Relaxed structures from a DFT study of interstitial La at the 30° Shockley partial in Si (Fd-3m)

They can include metastable forms and reference structures, such as a clean host or a free molecule. Learned potentials proposed many of the starting structures, and made any amorphous part.

The defect in the dipole's cell (LaSi576, charge +1), relaxed in r2SCAN:
577
Lattice="20.5541 -18.8822 0.9265 19.5229 18.8822 -0.7957 0 0 15.3992" pbc="T T T"
Si 12.001 9.019 -0.304
Si 27.567 9.827 -0.271
Si 16.5 5.886 -0.15
Si 25.376 6.682 -0.194
Si 25.36 9.029 -0.192
Si 14.24 9.801 -0.187
Si 14.275 12.168 -0.152
Si 16.548 3.531 -0.092
Si 23.168 5.888 -0.139
Si 18.724 6.667 -0.127
Si 18.71 9.023 -0.132
Si 20.932 9.808 -0.134
Si 20.945 12.164 -0.097
Si 16.515 12.947 -0.093
Si 23.162 12.953 -0.129
Si 23.199 15.308 -0.058
Si 16.588 15.306 -0.004
Si 18.821 16.107 0.002
Si 12.377 -0.41 0.137
Si 14.548 0.389 0.061
Si 25.726 -2.757 0.22
Si 12.42 -2.777 0.262
Si 28.089 -6.664 0.4
Si 10.289 -6.033 0.433
Si 10.283 -3.725 0.435
Si 8.049 -6.724 0.554
Si 30.369 -5.971 0.569
Si 30.544 -3.651 0.572
Si 5.881 -2.77 0.674
Si 5.953 -0.39 0.853
Si 3.789 0.413 0.947
Si 32.781 -2.879 1.054
Si 39.554 -0.406 1.08
Si 37.361 0.403 1.14
Si 4.065 2.767 1.167
Si 6.333 3.532 1.246
Si 6.378 5.896 1.32
Si 33.123 3.611 1.443
Si 32.989 -0.435 1.452
Si 33.136 5.952 1.48
Si 8.628 6.646 1.521
Si 30.921 2.863 1.637
Si 28.699 6.716 1.594
Si 28.688 9.055 1.623
Si 10.898 9.797 1.615
Si 9.184 -0.623 1.716
Si 10.947 2.695 1.68
Si 26.539 3.545 1.743
Si 13.137 5.875 1.686
Si 26.502 5.899 1.711
Si 24.252 9.806 1.743
Si 24.342 2.745 1.823
Si 13.172 3.514 1.76
Si 19.84 5.882 1.805
Si 15.368 6.664 1.761
Si 22.056 6.668 1.788
Si 15.364 9.024 1.751
Si 22.038 9.02 1.786
Si 17.594 9.806 1.792
Si 17.619 12.165 1.833
Si 24.255 12.154 1.777
Si 19.845 12.954 1.84
Si 22.267 -0.401 1.949
Si 28.85 -0.39 1.883
Si 24.474 0.392 1.897
Si 17.675 2.744 1.854
Si 19.891 3.528 1.852
Si 19.903 15.311 1.922
Si 22.123 16.112 1.892
Si 15.591 -0.4 2.034
Si 11.243 0.369 2.034
Si 17.796 0.392 1.99
Si 17.966 -16.11 2.104
Si 20.193 -15.315 2.085
Si 20.165 -3.535 2.101
Si 15.72 -2.753 2.12
Si 22.379 -2.752 2.101
Si 20.241 -12.958 2.153
Si 15.825 -12.155 2.207
Si 22.472 -12.174 2.168
Si 15.822 -9.806 2.228
Si 22.488 -9.814 2.193
Si 18.037 -9.025 2.19
Si 24.723 -9.035 2.24
Si 18.013 -6.672 2.174
Si 24.712 -6.672 2.211
Si 13.569 -5.905 2.239
Si 20.229 -5.889 2.162
Si 13.523 -3.552 2.188
Si 26.934 -3.526 2.158
Si 11.387 -9.064 2.344
Si 26.949 -5.888 2.293
Si 9.169 -2.883 2.327
Si 29.191 -2.741 2.261
Si 30.945 0.612 2.31
Si 29.207 -9.855 2.407
Si 11.375 -6.726 2.368
Si 31.489 -6.719 2.526
Si 6.943 -5.953 2.498
Si 6.962 -3.615 2.549
Si 33.74 -5.945 2.716
Si 7.256 0.367 2.701
Si 33.919 -3.591 2.919
Si 36.129 -2.782 2.903
Si 2.72 -0.402 2.866
Si 0.53 0.403 2.925
Si 36.346 -0.421 3.087
Si 7.477 2.707 3.154
Si 34.208 0.426 3.258
Si 34.218 2.801 3.331
Si 32.028 6.719 3.422
Si 9.747 3.432 3.538
Si 29.793 3.711 3.521
Si 9.754 5.822 3.482
Si 29.79 6.023 3.527
Si 11.994 6.63 3.594
Si 25.389 6.678 3.646
Si 12.008 9.002 3.564
Si 27.581 9.813 3.575
Si 14.313 2.736 3.726
Si 27.651 2.774 3.664
Si 23.227 3.531 3.748
Si 16.493 5.883 3.702
Si 23.179 5.885 3.706
Si 18.718 6.667 3.723
Si 18.708 9.023 3.718
Si 25.367 9.028 3.653
Si 14.245 9.789 3.677
Si 20.93 9.811 3.715
Si 14.282 12.153 3.723
Si 23.17 12.959 3.718
Si 27.699 0.405 3.783
Si 21.02 2.743 3.782
Si 16.538 3.526 3.759
Si 20.95 12.167 3.753
Si 16.519 12.942 3.772
Si 23.22 15.315 3.789
Si 18.95 -0.396 3.902
Si 25.526 -0.407 3.861
Si 14.432 0.386 3.941
Si 21.154 0.391 3.871
Si 16.623 15.298 3.893
Si 18.84 16.105 3.883
Si 21.278 -16.111 4.004
Si 23.521 -15.317 4.026
Si 16.841 -3.539 4.044
Si 23.535 -3.539 4.034
Si 19.047 -2.749 4.014
Si 12.22 -0.428 4.043
Si 16.903 -15.299 4.058
Si 23.577 -12.958 4.097
Si 16.925 -12.945 4.116
Si 19.145 -12.164 4.088
Si 19.149 -9.809 4.112
Si 21.373 -9.028 4.115
Si 21.351 -6.672 4.094
Si 16.9 -5.891 4.1
Si 23.579 -5.895 4.119
Si 12.41 -2.774 4.117
Si 25.767 -2.752 4.054
Si 25.82 -12.184 4.162
Si 12.508 -9.832 4.241
Si 25.846 -9.816 4.18
Si 14.713 -9.028 4.162
Si 14.691 -6.679 4.152
Si 28.101 -6.659 4.249
Si 28.088 -9.039 4.3
Si 10.244 -5.913 4.289
Si 10.222 -3.553 4.298
Si 30.378 -3.456 4.279
Si 8.046 -6.723 4.404
Si 30.344 -5.847 4.369
Si 5.922 -2.789 4.518
Si 6.132 -0.427 4.641
Si 32.66 -2.745 4.722
Si 30.943 0.6 4.748
Si 3.925 0.396 4.754
Si 39.523 -0.407 4.984
Si 4.084 2.759 5.008
Si 32.997 -0.411 5.082
Si 37.339 0.405 5.062
Si 6.347 3.523 5.08
Si 6.386 5.891 5.162
Si 33.132 3.626 5.268
Si 33.14 5.962 5.327
Si 30.933 2.868 5.357
Si 8.632 6.647 5.366
Si 10.878 9.839 5.445
Si 10.92 2.68 5.546
Si 13.129 5.86 5.547
Si 28.694 6.725 5.487
Si 28.687 9.061 5.494
Si 28.971 -0.376 5.64
Si 13.158 3.495 5.62
Si 26.533 3.551 5.592
Si 19.841 5.884 5.649
Si 26.496 5.906 5.565
Si 15.363 6.652 5.618
Si 22.056 6.669 5.629
Si 15.365 9.013 5.61
Si 22.037 9.021 5.631
Si 17.596 9.798 5.648
Si 24.249 9.81 5.584
Si 24.251 12.155 5.627
Si 17.676 2.746 5.698
Si 24.337 2.747 5.677
Si 19.89 3.531 5.694
Si 17.625 12.156 5.689
Si 19.852 12.95 5.693
Si 22.143 16.111 5.745
Si 15.623 -0.402 5.835
Si 22.242 -0.401 5.822
Si 17.816 0.394 5.804
Si 24.44 0.393 5.785
Si 19.924 15.306 5.783
Si 20.193 -15.311 5.946
Si 20.174 -3.535 5.945
Si 22.393 -2.753 5.939
Si 17.968 -16.107 5.97
Si 20.241 -12.954 6.008
Si 22.47 -12.168 6.022
Si 22.489 -9.809 6.045
Si 18.04 -9.022 6.041
Si 18.013 -6.67 6.027
Si 20.23 -5.889 6.012
Si 13.526 -3.556 6.034
Si 26.922 -3.511 6.03
Si 15.719 -2.755 5.958
Si 11.086 0.348 5.985
Si 15.829 -12.149 6.053
Si 15.824 -9.801 6.078
Si 24.723 -9.03 6.092
Si 24.716 -6.667 6.062
Si 13.574 -5.908 6.081
Si 26.952 -5.878 6.138
Si 29.165 -2.7 6.116
Si 11.387 -9.065 6.169
Si 11.378 -6.729 6.168
Si 29.204 -9.851 6.254
Si 31.451 -6.658 6.343
Si 9.145 -2.872 6.305
Si 6.938 -5.956 6.352
Si 6.946 -3.619 6.428
Si 33.699 -5.909 6.551
Si 33.75 -3.542 6.665
Si 36.012 -2.769 6.715
Si 2.788 -0.402 6.673
Si 0.598 0.404 6.748
Si 7.09 0.397 6.655
Si 9.14 -0.62 6.962
Si 36.171 -0.403 6.956
Si 7.448 2.727 7.024
Si 33.967 0.426 7.073
Si 34.165 2.79 7.175
Si 9.746 5.832 7.334
Si 32.027 6.726 7.27
Si 9.732 3.443 7.394
Si 29.839 3.56 7.352
Si 29.827 5.919 7.369
Si 11.983 6.651 7.438
Si 11.991 9.034 7.4
Si 27.567 9.829 7.424
Si 27.647 2.78 7.51
Si 25.368 6.698 7.482
Si 25.357 9.04 7.495
Si 14.234 9.808 7.517
Si 27.82 0.432 7.555
Si 14.33 2.731 7.573
Si 21.005 2.745 7.628
Si 16.548 3.528 7.609
Si 23.21 3.539 7.59
Si 16.502 5.883 7.553
Si 23.165 5.891 7.553
Si 18.726 6.665 7.574
Si 18.713 9.02 7.571
Si 20.935 9.806 7.567
Si 14.26 12.177 7.553
Si 20.948 12.162 7.607
Si 16.503 12.951 7.609
Si 23.165 12.952 7.572
Si 23.209 15.307 7.65
Si 25.613 -0.394 7.687
Si 21.097 0.392 7.719
Si 16.56 15.31 7.701
Si 18.805 16.107 7.71
Si 12.378 -0.411 7.836
Si 18.898 -0.398 7.757
Si 14.55 0.386 7.761
Si 21.295 -16.11 7.851
Si 16.867 -15.311 7.909
Si 23.534 -15.319 7.869
Si 23.584 -12.959 7.942
Si 19.134 -12.169 7.939
Si 21.352 -6.672 7.943
Si 16.89 -5.89 7.949
Si 16.828 -3.537 7.888
Si 23.523 -3.533 7.886
Si 19.031 -2.75 7.851
Si 25.751 -2.743 7.912
Si 16.912 -12.954 7.966
Si 25.826 -12.189 8.007
Si 19.146 -9.813 7.962
Si 25.846 -9.82 8.029
Si 14.707 -9.03 8.012
Si 21.37 -9.029 7.965
Si 14.68 -6.681 8.004
Si 23.579 -5.89 7.968
Si 12.42 -2.778 7.961
Si 12.492 -9.811 8.091
Si 28.085 -9.037 8.149
Si 28.087 -6.656 8.1
Si 10.29 -6.033 8.132
Si 10.284 -3.725 8.135
Si 30.319 -3.436 8.148
Si 30.322 -5.83 8.223
Si 8.05 -6.723 8.252
Si 5.889 -2.771 8.379
Si 32.592 -2.726 8.574
Si 5.957 -0.39 8.557
Si 3.795 0.414 8.653
Si 39.552 -0.407 8.789
Si 37.358 0.399 8.848
Si 4.067 2.768 8.869
Si 6.335 3.534 8.947
Si 32.825 -0.384 8.988
Si 6.378 5.898 9.021
Si 33.113 3.62 9.131
Si 33.133 5.957 9.176
Si 8.627 6.65 9.22
Si 30.9 2.898 9.32
Si 28.694 6.728 9.289
Si 28.688 9.064 9.321
Si 10.871 9.849 9.297
Si 9.188 -0.624 9.418
Si 10.949 2.694 9.38
Si 26.503 3.608 9.404
Si 13.138 5.875 9.383
Si 26.483 5.945 9.392
Si 24.254 9.805 9.44
Si 28.804 -0.363 9.549
Si 24.325 2.76 9.512
Si 13.173 3.513 9.459
Si 19.842 5.881 9.504
Si 15.368 6.665 9.462
Si 22.058 6.667 9.486
Si 15.361 9.028 9.45
Si 22.041 9.018 9.485
Si 17.593 9.807 9.492
Si 17.613 12.166 9.531
Si 24.259 12.152 9.476
Si 19.842 12.953 9.54
Si 22.23 -0.396 9.634
Si 24.423 0.404 9.573
Si 17.676 2.742 9.554
Si 19.892 3.527 9.551
Si 19.895 15.31 9.62
Si 22.119 16.11 9.593
Si 15.594 -0.401 9.734
Si 11.247 0.368 9.734
Si 17.798 0.39 9.688
Si 17.965 -16.114 9.806
Si 20.191 -15.316 9.787
Si 20.145 -3.537 9.782
Si 15.722 -2.754 9.818
Si 22.349 -2.749 9.767
Si 20.24 -12.959 9.854
Si 15.822 -12.153 9.905
Si 22.47 -12.175 9.869
Si 15.82 -9.805 9.927
Si 22.485 -9.816 9.894
Si 18.036 -9.025 9.889
Si 24.718 -9.036 9.941
Si 18.01 -6.673 9.872
Si 24.703 -6.674 9.913
Si 13.57 -5.904 9.939
Si 20.225 -5.89 9.857
Si 13.525 -3.551 9.887
Si 26.885 -3.52 9.885
Si 30.871 0.627 9.871
Si 11.388 -9.06 10.046
Si 26.934 -5.884 9.992
Si 9.175 -2.883 10.029
Si 29.106 -2.683 9.994
Si 29.2 -9.849 10.105
Si 11.376 -6.723 10.069
Si 31.437 -6.643 10.198
Si 6.947 -5.956 10.199
Si 6.969 -3.617 10.251
Si 33.691 -5.908 10.398
Si 7.261 0.368 10.403
Si 33.725 -3.542 10.497
Si 36.001 -2.777 10.562
Si 2.72 -0.404 10.569
Si 0.529 0.402 10.627
Si 36.278 -0.422 10.769
Si 34.114 0.403 10.831
Si 7.479 2.708 10.854
Si 34.191 2.779 11.013
Si 32.027 6.721 11.121
Si 9.748 3.434 11.237
Si 29.776 3.735 11.209
Si 9.754 5.825 11.178
Si 29.785 6.041 11.227
Si 11.998 9.021 11.239
Si 27.555 0.556 11.301
Si 27.597 2.885 11.324
Si 11.991 6.642 11.28
Si 25.385 6.689 11.347
Si 27.583 9.812 11.278
Si 14.316 2.735 11.425
Si 23.224 3.536 11.447
Si 16.495 5.882 11.4
Si 23.178 5.889 11.407
Si 18.72 6.665 11.423
Si 18.709 9.022 11.416
Si 25.366 9.035 11.355
Si 14.234 9.809 11.364
Si 20.932 9.808 11.414
Si 14.259 12.179 11.401
Si 23.171 12.954 11.418
Si 25.453 -0.387 11.536
Si 21.018 2.745 11.483
Si 16.541 3.524 11.46
Si 20.951 12.165 11.45
Si 16.501 12.95 11.46
Si 16.557 15.309 11.548
Si 23.221 15.311 11.487
Si 18.948 -0.396 11.605
Si 14.437 0.385 11.642
Si 21.15 0.393 11.574
Si 18.795 16.106 11.559
Si 21.277 -16.113 11.704
Si 23.519 -15.318 11.727
Si 16.842 -3.539 11.743
Si 23.453 -3.539 11.709
Si 19.047 -2.749 11.71
Si 25.649 -2.743 11.718
Si 12.225 -0.428 11.744
Si 16.882 -15.311 11.752
Si 16.914 -12.955 11.813
Si 23.575 -12.959 11.797
Si 19.135 -12.171 11.787
Si 19.141 -9.815 11.811
Si 21.364 -9.034 11.814
Si 21.34 -6.678 11.793
Si 16.901 -5.891 11.799
Si 23.562 -5.895 11.816
Si 12.416 -2.774 11.819
Si 25.818 -12.185 11.862
Si 12.509 -9.83 11.942
Si 25.841 -9.817 11.881
Si 14.713 -9.026 11.862
Si 14.692 -6.678 11.852
Si 28.084 -6.658 11.949
Si 28.083 -9.038 12
Si 10.246 -5.913 11.991
Si 10.228 -3.553 12
Si 30.272 -3.419 12.016
Si 8.049 -6.724 12.106
Si 30.314 -5.822 12.093
Si 5.923 -2.79 12.216
Si 6.134 -0.428 12.34
Si 30.827 0.62 12.294
Si 32.595 -2.747 12.441
Si 3.926 0.394 12.452
Si 32.937 -0.379 12.716
Si 39.495 -0.408 12.672
Si 37.302 0.4 12.739
Si 4.085 2.758 12.707
Si 6.347 3.522 12.779
Si 6.386 5.89 12.86
Si 30.894 2.85 13.047
Si 33.109 3.592 12.959
Si 33.13 5.938 13.024
Si 28.692 -0.333 13.08
Si 8.632 6.646 13.065
Si 10.884 9.822 13.137
Si 10.921 2.681 13.244
Si 13.128 5.866 13.236
Si 28.695 6.723 13.195
Si 28.689 9.061 13.199
Si 13.158 3.499 13.314
Si 26.52 3.576 13.297
Si 26.491 5.922 13.271
Si 15.362 6.657 13.311
Si 22.058 6.667 13.334
Si 15.36 9.02 13.296
Si 22.038 9.019 13.333
Si 17.593 9.803 13.34
Si 24.251 9.803 13.292
Si 24.252 12.15 13.33
Si 17.68 2.745 13.4
Si 24.332 2.755 13.381
Si 19.895 3.529 13.399
Si 19.843 5.883 13.351
Si 17.62 12.162 13.376
Si 19.848 12.952 13.385
Si 22.131 16.11 13.431
Si 15.628 -0.401 13.539
Si 22.239 -0.399 13.53
Si 17.822 0.393 13.511
Si 24.435 0.402 13.493
Si 19.906 15.309 13.459
Si 20.182 -15.317 13.642
Si 22.373 -2.752 13.645
Si 17.953 -16.114 13.663
Si 20.233 -12.96 13.706
Si 22.463 -12.175 13.721
Si 22.48 -9.817 13.744
Si 18.034 -9.028 13.742
Si 18.009 -6.674 13.728
Si 20.225 -5.891 13.713
Si 13.532 -3.555 13.737
Si 20.161 -3.536 13.65
Si 26.731 -3.541 13.665
Si 15.727 -2.754 13.662
Si 28.837 -2.615 13.67
Si 11.087 0.349 13.684
Si 15.818 -12.162 13.751
Si 15.818 -9.81 13.778
Si 24.712 -9.039 13.792
Si 24.696 -6.678 13.761
Si 13.575 -5.907 13.782
Si 26.928 -5.893 13.835
Si 11.388 -9.066 13.871
Si 11.38 -6.729 13.87
Si 29.204 -9.854 13.95
Si 31.456 -6.682 14.031
Si 9.145 -2.872 14.005
Si 6.938 -5.957 14.053
Si 6.946 -3.62 14.127
Si 33.696 -5.914 14.252
Si 33.759 -3.544 14.375
Si 36.014 -2.774 14.416
Si 2.78 -0.403 14.364
Si 0.587 0.402 14.434
Si 7.09 0.396 14.354
Si 36.16 -0.411 14.647
Si 9.14 -0.62 14.66
Si 7.448 2.726 14.723
Si 33.949 0.409 14.785
Si 34.151 2.778 14.879
La 30.838 -1.051 14.963
Si 9.746 5.83 15.033
Si 32.029 6.715 14.97
Si 9.732 3.442 15.092
Si 29.845 3.535 15.065
Si 29.832 5.902 15.074
Si 11.987 6.642 15.134
Si 27.836 0.431 15.225
Si 27.648 2.776 15.202
Si 14.329 2.735 15.271
Si 21.012 2.743 15.335
Si 23.218 3.535 15.303
Si 25.628 -0.408 15.388
Si 21.112 0.389 15.437
Si 21.291 -16.113 15.546
Si 18.908 -0.398 15.466
Si 16.858 -15.32 15.606
Si 23.531 -15.321 15.566
Si 23.582 -12.962 15.64
Si 19.129 -12.175 15.638
Si 21.348 -6.675 15.645
Si 16.834 -3.537 15.597
Si 23.502 -3.534 15.596
Si 19.04 -2.75 15.566
Si 16.905 -12.961 15.664
Si 25.825 -12.193 15.705
Si 19.142 -9.817 15.662
Si 25.845 -9.824 15.727
Si 14.706 -9.033 15.713
Si 21.367 -9.032 15.666
Si 14.68 -6.683 15.705
Si 16.89 -5.891 15.651
Si 23.574 -5.892 15.671
Si 12.493 -9.82 15.791
Si 28.086 -9.045 15.847
